Relaxed structures: P21/m HfS3(001) on C2/m AlNbO4(001)

5 cells of HfS3(001) on 4 of AlNbO4(001), with [110] along [1-10]; the film is strained by +1.9% and −2.5% in the plane and +0.5% along its normal. The learned potential PET-MAD placed the film on the substrate, for up to three pairs of terminations. DFT then relaxed up to 6 Å on each side of the interface, with the rest of the substrate held and the rest of the film rigid, and the same atoms of each slab alone.

The interface (24 Al, 30 Hf, 24 Nb, 96 O and 90 S atoms), relaxed in r2SCAN+rVV10:
264
Lattice="1.8774 6.0536 0 -13.142 6.0536 0 0 0 57.6" pbc="T T F"
O -1.879 2.042 6.978
O -11.266 8.096 6.978
O -7.511 8.096 6.978
O -3.756 8.096 6.978
O -7.51 4.274 7.112
O -3.755 4.274 7.112
O 0 4.274 7.112
O -9.387 10.327 7.112
O -9.387 5.829 7.235
O -5.632 5.829 7.235
O -1.877 5.829 7.235
O -11.264 11.882 7.235
Al -5.632 3.841 7.359
Al -1.877 3.84 7.359
Al -11.264 9.894 7.359
Al -7.509 9.894 7.359
Nb -11.265 6.357 7.625
Nb -7.51 6.357 7.625
Nb -3.755 6.357 7.625
Nb -0.001 6.357 7.625
O -5.633 3.739 9.149
O -1.879 3.739 9.149
O -11.266 9.792 9.149
O -7.511 9.792 9.149
O -11.266 6.489 9.414
O -7.511 6.489 9.414
O -3.756 6.489 9.414
O -0.001 6.489 9.414
Nb -5.635 3.883 10.931
Nb -1.88 3.883 10.931
Nb -11.267 9.937 10.931
Nb -7.513 9.936 10.931
O -7.511 4.408 11.13
O -3.756 4.408 11.13
O -0.002 4.408 11.13
O -9.389 10.462 11.13
Al -11.265 6.345 11.265
Al -7.51 6.345 11.265
Al -3.755 6.345 11.265
Al 0 6.345 11.265
O -1.879 2.115 11.519
O -9.386 6.001 11.488
O -5.632 6.001 11.488
O -1.877 6.001 11.488
O -11.266 8.168 11.519
O -7.511 8.168 11.519
O -3.756 8.168 11.519
O -11.264 12.054 11.488
O -5.632 4.049 13.214
O -1.877 4.049 13.214
O -11.265 6.226 13.245
O -7.51 6.226 13.245
O -3.755 6.226 13.245
O 0 6.226 13.245
O -11.265 10.102 13.214
O -7.51 10.102 13.214
Al -9.387 5.876 13.456
Al -5.632 5.876 13.456
Al -1.877 5.876 13.456
Al -11.265 11.929 13.456
O -3.755 1.758 13.624
O 0 1.757 13.624
O -9.387 7.811 13.624
O -5.632 7.811 13.624
Nb -1.877 2.283 13.831
Nb -11.265 8.337 13.831
Nb -7.51 8.337 13.831
Nb -3.755 8.337 13.831
O -9.387 5.721 15.282
O -5.632 5.721 15.282
O -1.877 5.721 15.282
O -11.265 11.775 15.282
O -1.877 2.424 15.618
O -11.265 8.478 15.618
O -7.51 8.478 15.618
O -3.755 8.478 15.618
Nb -9.387 5.863 17.07
Nb -5.632 5.863 17.07
Nb -1.877 5.863 17.07
Nb -11.265 11.916 17.07
O -11.265 6.388 17.276
O -7.51 6.388 17.276
O -3.755 6.388 17.276
O 0 6.388 17.276
Al -1.877 2.27 17.444
Al -11.265 8.323 17.444
Al -7.51 8.323 17.444
Al -3.755 8.323 17.444
O -3.755 1.919 17.655
O 0 1.919 17.655
O -5.632 4.097 17.686
O -1.877 4.097 17.686
O -9.387 7.973 17.655
O -5.632 7.973 17.655
O -11.265 10.15 17.686
O -7.51 10.15 17.686
O -1.877 2.149 19.414
O -9.387 6.035 19.371
O -5.632 6.033 19.372
O -1.877 6.033 19.373
O -11.265 8.203 19.413
O -7.51 8.203 19.412
O -3.755 8.203 19.411
O -11.265 12.088 19.375
Al -3.755 1.803 19.636
Al 0 1.803 19.639
Al -9.388 7.857 19.634
Al -5.632 7.856 19.633
O -7.509 3.738 19.766
O -3.755 3.738 19.77
O 0 3.737 19.771
O -9.387 9.793 19.77
Nb -5.632 4.261 19.971
Nb -1.877 4.261 19.972
Nb -11.265 10.315 19.973
Nb -7.509 10.316 19.969
O 0.004 1.664 21.484
O -9.392 7.72 21.474
O -5.626 7.718 21.473
O -1.877 7.717 21.477
O -9.38 4.401 21.75
O -5.633 4.394 21.754
O -1.876 4.395 21.755
O -11.266 10.449 21.756
Nb -3.751 1.791 23.264
Nb 0.005 1.794 23.272
Nb -5.627 7.849 23.259
Nb -9.382 7.851 23.261
O -1.875 2.321 23.638
Al -5.627 4.295 23.555
Al -1.875 4.299 23.557
O -11.26 8.373 23.646
O -7.505 8.377 23.621
O -3.752 8.369 23.64
Al -11.256 10.347 23.558
Al -7.499 10.354 23.551
O -7.504 3.872 23.803
O -3.754 3.87 23.799
O 0.004 3.872 23.808
O -9.377 9.928 23.792
O -13.124 6.104 23.91
O -9.362 6.108 23.894
O -5.618 6.107 23.898
O -1.862 6.104 23.898
S -2.132 4.439 26.815
S -9.698 4.931 26.844
S -2.943 7.353 26.834
S -7.011 8.07 26.832
S -11.211 9.81 26.791
S -1.424 2.482 26.874
S -5.531 3.257 26.85
S 1.202 5.699 26.925
S -6.33 6.106 26.913
S -10.413 6.88 26.852
Hf -3.483 2.873 28.398
Hf -0.102 4.081 28.41
Hf -8.37 6.51 28.413
Hf -4.988 7.715 28.409
Hf -9.868 11.351 28.403
S -7.617 4.083 29.323
S -4.228 5.295 29.319
S -0.86 6.505 29.323
S -12.489 7.718 29.323
S -9.117 8.929 29.314
S -1.798 3.48 30.261
S -10.057 5.899 30.267
S -6.675 7.115 30.269
S -3.292 8.325 30.26
S -11.554 10.739 30.266
Hf -1.042 1.057 31.179
Hf -5.924 4.689 31.179
Hf -2.544 5.9 31.179
Hf -10.805 8.322 31.179
Hf -7.426 9.532 31.179
S -3.075 1.44 32.725
S 0.305 2.651 32.725
S -3.895 4.326 32.744
S -7.956 5.073 32.725
S -0.515 5.537 32.744
S -4.577 6.283 32.725
S -12.155 6.747 32.744
S -8.776 7.958 32.744
S -5.396 9.169 32.744
S -9.458 9.915 32.725
S -1.107 1.374 35.821
S -1.787 3.331 35.808
S -5.988 5.006 35.821
S -10.047 5.753 35.808
S -2.609 6.216 35.821
S -6.668 6.963 35.808
S -3.289 8.174 35.808
S -10.87 8.638 35.821
S -7.49 9.849 35.821
S -11.549 10.595 35.808
Hf -3.14 1.755 37.371
Hf 0.24 2.966 37.371
Hf -8.021 5.387 37.371
Hf -4.642 6.598 37.371
Hf -9.523 10.23 37.371
S -3.888 4.175 38.282
S -0.509 5.386 38.282
S -12.149 6.596 38.282
S -8.77 7.807 38.282
S -5.39 9.018 38.282
S -1.449 2.359 39.227
S -9.709 4.781 39.227
S -6.33 5.991 39.227
S -2.951 7.202 39.227
S -11.211 9.623 39.227
Hf -5.576 3.569 40.14
Hf -2.197 4.78 40.14
Hf 1.182 5.991 40.14
Hf -10.458 7.201 40.14
Hf -7.078 8.412 40.14
S -3.547 3.206 41.704
S -7.609 3.953 41.685
S -0.168 4.417 41.704
S -4.229 5.163 41.685
S -11.808 5.627 41.704
S -0.85 6.374 41.685
S -8.428 6.838 41.704
S -12.49 7.585 41.685
S -5.049 8.049 41.704
S -9.11 8.795 41.685
S -1.439 2.211 44.768
S -5.641 3.886 44.782
S -9.7 4.633 44.768
S -2.262 5.096 44.782
S -6.321 5.843 44.768
S 1.118 6.307 44.782
S -2.941 7.054 44.768
S -10.522 7.518 44.782
S -7.143 8.729 44.782
S -11.202 9.475 44.768
Hf -7.674 4.267 46.331
Hf -4.294 5.478 46.331
Hf -0.915 6.688 46.331
Hf -12.555 7.899 46.331
Hf -9.176 9.11 46.331
S -3.545 3.054 47.237
S -0.165 4.264 47.237
S -11.805 5.475 47.237
S -8.426 6.686 47.237
S -5.047 7.896 47.237
S -1.103 1.239 48.177
S -5.985 4.872 48.177
S -2.605 6.082 48.177
S -10.866 8.504 48.177
S -7.487 9.714 48.177
Hf -5.234 2.45 49.087
Hf -1.854 3.66 49.087
Hf -10.115 6.082 49.087
Hf -6.736 7.293 49.087
Hf -11.617 10.925 49.087
S -3.199 2.082 50.649
S 0.181 3.292 50.649
S -3.892 4.038 50.634
S -0.513 5.249 50.634
S -8.08 5.714 50.649
S -12.153 6.46 50.634
S -4.701 6.925 50.649
S -8.774 7.671 50.634
S -5.394 8.881 50.634
S -9.582 10.557 50.649

The strained slab of P21/m HfS3(001) alone (30 Hf and 90 S atoms), relaxed in r2SCAN+rVV10:
120
Lattice="1.8774 6.0536 0 -13.142 6.0536 0 0 0 38.4" pbc="T T F"
S -1.434 2.504 7.295
S -5.521 3.25 7.301
S -2.142 4.461 7.3
S -9.695 4.925 7.295
S 1.238 5.671 7.3
S -6.315 6.136 7.295
S -10.402 6.882 7.301
S -2.936 7.346 7.295
S -7.023 8.093 7.301
S -11.197 9.768 7.295
Hf -3.477 2.875 8.853
Hf -0.097 4.085 8.853
Hf -8.358 6.507 8.853
Hf -4.979 7.717 8.853
Hf -9.86 11.35 8.853
S -7.606 4.085 9.768
S -4.227 5.296 9.768
S -0.848 6.506 9.768
S -12.488 7.717 9.768
S -9.108 8.928 9.768
S -1.787 3.48 10.711
S -10.048 5.902 10.711
S -6.668 7.112 10.711
S -3.289 8.323 10.711
S -11.55 10.744 10.711
Hf -1.035 1.058 11.624
Hf -5.917 4.69 11.624
Hf -2.537 5.901 11.624
Hf -10.798 8.322 11.624
Hf -7.419 9.533 11.624
S -3.067 1.441 13.17
S 0.312 2.652 13.17
S -3.888 4.326 13.189
S -7.949 5.073 13.17
S -0.508 5.537 13.189
S -4.57 6.284 13.17
S -12.148 6.748 13.189
S -8.769 7.958 13.189
S -5.39 9.169 13.189
S -9.451 9.916 13.17
S -1.1 1.374 16.267
S -1.78 3.332 16.253
S -5.981 5.006 16.267
S -10.04 5.753 16.253
S -2.602 6.217 16.267
S -6.661 6.964 16.253
S -3.282 8.175 16.253
S -10.863 8.638 16.267
S -7.483 9.849 16.267
S -11.542 10.596 16.253
Hf -3.133 1.755 17.816
Hf 0.247 2.966 17.816
Hf -8.014 5.387 17.816
Hf -4.635 6.598 17.816
Hf -9.516 10.23 17.816
S -3.881 4.176 18.728
S -0.502 5.386 18.728
S -12.142 6.597 18.728
S -8.762 7.808 18.728
S -5.383 9.018 18.728
S -1.442 2.36 19.673
S -9.702 4.781 19.673
S -6.323 5.992 19.673
S -2.944 7.203 19.673
S -11.204 9.624 19.673
Hf -5.569 3.57 20.585
Hf -2.19 4.781 20.585
Hf 1.189 5.991 20.585
Hf -10.451 7.202 20.585
Hf -7.071 8.413 20.585
S -3.54 3.206 22.149
S -7.602 3.953 22.131
S -0.161 4.417 22.149
S -4.222 5.164 22.131
S -11.801 5.628 22.149
S -0.843 6.374 22.131
S -8.421 6.838 22.149
S -12.483 7.585 22.131
S -5.042 8.049 22.149
S -9.103 8.796 22.131
S -1.432 2.212 25.213
S -5.634 3.886 25.227
S -9.693 4.633 25.213
S -2.255 5.097 25.227
S -6.314 5.844 25.213
S 1.125 6.308 25.227
S -2.934 7.054 25.213
S -10.515 7.518 25.227
S -7.136 8.729 25.227
S -11.195 9.476 25.213
Hf -7.667 4.267 26.776
Hf -4.287 5.478 26.776
Hf -0.908 6.689 26.776
Hf -12.548 7.899 26.776
Hf -9.169 9.11 26.776
S -3.538 3.054 27.682
S -0.158 4.265 27.682
S -11.798 5.476 27.682
S -8.419 6.686 27.682
S -5.04 7.897 27.682
S -1.096 1.24 28.622
S -5.978 4.872 28.622
S -2.598 6.083 28.622
S -10.859 8.504 28.622
S -7.48 9.715 28.622
Hf -5.227 2.45 29.532
Hf -1.847 3.661 29.532
Hf -10.108 6.082 29.532
Hf -6.729 7.293 29.532
Hf -11.61 10.925 29.532
S -3.192 2.082 31.094
S 0.188 3.293 31.094
S -3.885 4.039 31.079
S -0.506 5.25 31.079
S -8.073 5.714 31.094
S -12.146 6.46 31.079
S -4.694 6.925 31.094
S -8.767 7.671 31.079
S -5.388 8.882 31.079
S -9.575 10.557 31.094
